Relaxed structures from a DFT study of tBuNH2 adsorbed on a free monolayer of MoS2

They can include metastable forms and reference structures, such as a clean host or a free molecule. Learned potentials proposed many of the starting structures, and made any amorphous part.

A slab (C4H11Mo16NS32), relaxed in r2SCAN+rVV10 with the first atom held:
64
Lattice="12.6927 0 0 -6.3464 10.9922 0 0 0 24" pbc="T T F"
S 1.587 0.916 5
S 4.754 0.915 4.999
S 7.932 0.913 4.998
S 11.102 0.913 4.998
S -0.001 3.666 4.999
S 3.171 3.662 5.005
S 6.342 3.666 4.998
S 9.517 3.664 4.999
S -1.587 6.412 4.999
S 1.585 6.412 5.004
S 4.756 6.412 5.004
S 7.928 6.412 4.999
S -3.176 9.162 5.001
S -0.003 9.16 5.003
S 3.171 9.159 5.004
S 6.344 9.16 5.003
Mo -0.003 1.832 6.549
Mo 6.344 1.832 6.549
Mo 3.171 1.829 6.562
Mo 9.517 1.831 6.554
Mo -1.589 4.58 6.554
Mo 1.583 4.579 6.559
Mo 4.758 4.579 6.558
Mo 7.93 4.58 6.554
Mo -3.176 7.327 6.551
Mo -0.003 7.327 6.558
Mo 3.171 7.327 6.56
Mo 6.344 7.328 6.558
Mo -4.762 10.078 6.558
Mo -1.589 10.078 6.558
Mo 1.584 10.076 6.558
Mo 4.757 10.076 6.558
S 1.577 0.917 8.109
S 4.764 0.917 8.109
S 7.929 0.918 8.11
S 11.105 0.918 8.11
S -0.004 3.661 8.111
S 3.171 3.663 8.115
S 6.345 3.661 8.11
S 9.517 3.663 8.109
S -1.592 6.411 8.111
S 1.583 6.411 8.114
S 4.758 6.411 8.114
S 7.932 6.411 8.11
S -3.176 9.155 8.109
S -0.003 9.161 8.114
S 3.171 9.161 8.114
S 6.344 9.161 8.114
H 4.4 2.375 10.745
N 3.173 0.001 10.806
H 1.925 2.366 10.75
H -3.986 10.388 10.89
H -2.359 10.393 10.889
C 1.915 1.858 11.716
C 4.416 1.87 11.712
H 1.014 1.24 11.766
H 5.323 1.26 11.761
C 3.17 1.006 11.883
H 1.852 2.61 12.505
H 4.474 2.624 12.498
C 3.176 0.349 13.268
H -4.052 10.708 13.396
H -2.282 10.716 13.392
H 3.174 1.096 14.065

A slab (C4H11Mo16NS32), relaxed in r2SCAN+rVV10 with the first atom held:
64
Lattice="12.6927 0 0 -6.3464 10.9922 0 0 0 24" pbc="T T F"
S 1.587 0.916 5
S 4.761 0.914 5.001
S 7.932 0.914 5
S 11.109 0.916 4.998
S 0.001 3.663 5.005
S 3.173 3.666 5.003
S 6.347 3.664 5.003
S 9.521 3.667 5.001
S -1.586 6.412 5.005
S 1.587 6.412 5.005
S 4.76 6.412 5.003
S 7.935 6.412 5.003
S -3.172 9.16 5.004
S 0 9.159 5.004
S 3.173 9.159 5.003
S 6.348 9.161 5.002
Mo 0.001 1.829 6.56
Mo 3.174 1.831 6.554
Mo 6.347 1.832 6.557
Mo 9.52 1.831 6.551
Mo -1.585 4.579 6.559
Mo 1.587 4.579 6.56
Mo 4.761 4.58 6.559
Mo 7.934 4.58 6.558
Mo -3.173 7.328 6.56
Mo 0.001 7.328 6.561
Mo 3.174 7.328 6.56
Mo 6.347 7.327 6.557
Mo -4.758 10.078 6.557
Mo -1.586 10.076 6.559
Mo 1.587 10.076 6.558
Mo 4.759 10.078 6.556
S 1.589 0.918 8.111
S 4.759 0.916 8.113
S 7.936 0.917 8.111
S 11.104 0.919 8.108
S 0 3.66 8.117
S 3.174 3.661 8.114
S 6.347 3.663 8.113
S 9.52 3.66 8.112
S -1.586 6.411 8.116
S 1.587 6.411 8.116
S 4.761 6.412 8.114
S 7.933 6.412 8.114
S -3.173 9.162 8.116
S 0.001 9.161 8.115
S 3.174 9.162 8.114
S 6.347 9.16 8.11
H 5.067 10.272 10.584
H -5.141 10.269 10.668
N -0.033 1.619 10.929
H -0.843 2.22 11.049
H 0.783 2.199 11.102
C 5.021 10.677 11.597
H 10.465 0.297 11.677
C -5.171 10.658 11.687
H 2.078 0.261 11.85
C -0.078 0.511 11.898
H 4.929 9.846 12.299
H -5.151 9.816 12.381
C -0.128 1.019 13.344
H 11.676 1.635 13.503
H 0.752 1.627 13.567
H 12.535 0.191 14.056

A slab (C4H11Mo16NS32), relaxed in r2SCAN+rVV10 with the first atom held:
64
Lattice="12.6927 0 0 -6.3464 10.9922 0 0 0 24" pbc="T T F"
S 1.587 0.916 5
S 4.763 0.915 5.002
S 7.935 0.916 5.005
S 11.106 0.916 5.003
S 0 3.666 5.003
S 3.175 3.666 5.002
S 6.348 3.664 5.005
S 9.52 3.664 5.005
S -1.586 6.413 5.005
S 1.587 6.412 5.005
S 4.76 6.411 5.005
S 7.935 6.411 5.005
S -3.172 9.159 5.002
S 0.001 9.16 5.005
S 3.173 9.16 5.005
S 6.346 9.158 5.003
Mo -0.001 1.833 6.556
Mo 3.177 1.833 6.555
Mo 6.348 1.832 6.559
Mo 9.521 1.832 6.561
Mo -1.586 4.581 6.56
Mo 1.588 4.58 6.559
Mo 4.761 4.58 6.56
Mo 7.934 4.58 6.561
Mo -3.173 7.329 6.561
Mo 0.001 7.328 6.561
Mo 3.174 7.328 6.56
Mo 6.347 7.327 6.559
Mo -4.759 10.074 6.555
Mo -1.586 10.076 6.559
Mo 1.587 10.076 6.561
Mo 4.761 10.077 6.559
S 1.589 0.917 8.101
S 4.761 0.916 8.114
S 7.934 0.916 8.116
S 11.109 0.916 8.116
S 0.001 3.665 8.114
S 3.174 3.662 8.115
S 6.347 3.664 8.116
S 9.521 3.664 8.116
S -1.586 6.412 8.116
S 1.588 6.411 8.115
S 4.761 6.411 8.116
S 7.934 6.412 8.116
S -3.173 9.161 8.116
S 0 9.161 8.116
S 3.175 9.16 8.116
S 6.346 9.159 8.113
H -5.122 10.509 10.372
H 2.945 1.234 10.719
H 0.512 1.94 10.661
N -5.199 10.334 11.37
H 6.536 10.033 11.53
C 0.433 1.709 11.727
C 2.839 1.015 11.786
H -0.598 1.409 11.932
H 3.54 0.219 12.041
C 1.409 0.589 12.108
H 3.11 1.916 12.339
H 0.636 2.628 12.285
C 1.278 0.273 13.596
H -6.082 10.929 13.83
H -4.374 10.472 13.876
H 1.488 1.157 14.2

A slab (C4H11Mo16NS32), relaxed in r2SCAN+rVV10 with the first atom held:
64
Lattice="12.6927 0 0 -6.3464 10.9922 0 0 0 24" pbc="T T F"
S 1.587 0.916 5
S 4.762 0.916 5.001
S 7.935 0.916 5.002
S 11.105 0.916 5.001
S 0 3.666 5.002
S 3.174 3.665 5.002
S 6.347 3.665 5.003
S 9.52 3.664 5.004
S -1.586 6.412 5.004
S 1.587 6.411 5.004
S 4.76 6.411 5.004
S 7.934 6.412 5.003
S -3.172 9.159 5.002
S 0.001 9.159 5.003
S 3.174 9.159 5.003
S 6.347 9.159 5.002
Mo -0.002 1.833 6.554
Mo 3.175 1.833 6.556
Mo 6.349 1.833 6.556
Mo 9.52 1.832 6.558
Mo -1.586 4.58 6.559
Mo 1.588 4.579 6.559
Mo 4.76 4.579 6.559
Mo 7.934 4.58 6.559
Mo -3.172 7.328 6.559
Mo 0.001 7.327 6.559
Mo 3.174 7.327 6.559
Mo 6.347 7.327 6.558
Mo -4.759 10.074 6.556
Mo -1.586 10.076 6.556
Mo 1.588 10.076 6.558
Mo 4.761 10.076 6.557
S 1.584 0.916 8.103
S 4.764 0.915 8.11
S 7.934 0.916 8.113
S 11.108 0.916 8.114
S 0.001 3.663 8.114
S 3.174 3.662 8.116
S 6.347 3.663 8.114
S 9.52 3.664 8.114
S -1.586 6.412 8.115
S 1.588 6.411 8.115
S 4.761 6.411 8.115
S 7.934 6.412 8.115
S -3.171 9.161 8.114
S 0 9.16 8.114
S 3.174 9.16 8.114
S 6.346 9.159 8.113
H 2.983 1.249 10.377
H -4.921 10.226 10.578
H 0.632 1.611 10.927
H 4.045 0.539 11.381
N 3.247 1.168 11.355
C -4.606 10.186 11.624
H -3.756 9.502 11.695
C 0.942 1.54 11.974
C 2.129 0.593 12.121
H -5.43 9.766 12.208
H 1.21 2.541 12.317
H 0.087 1.185 12.553
C 2.568 0.52 13.581
H -2.909 10.858 13.689
H 2.84 1.512 13.943
H 1.768 0.122 14.208
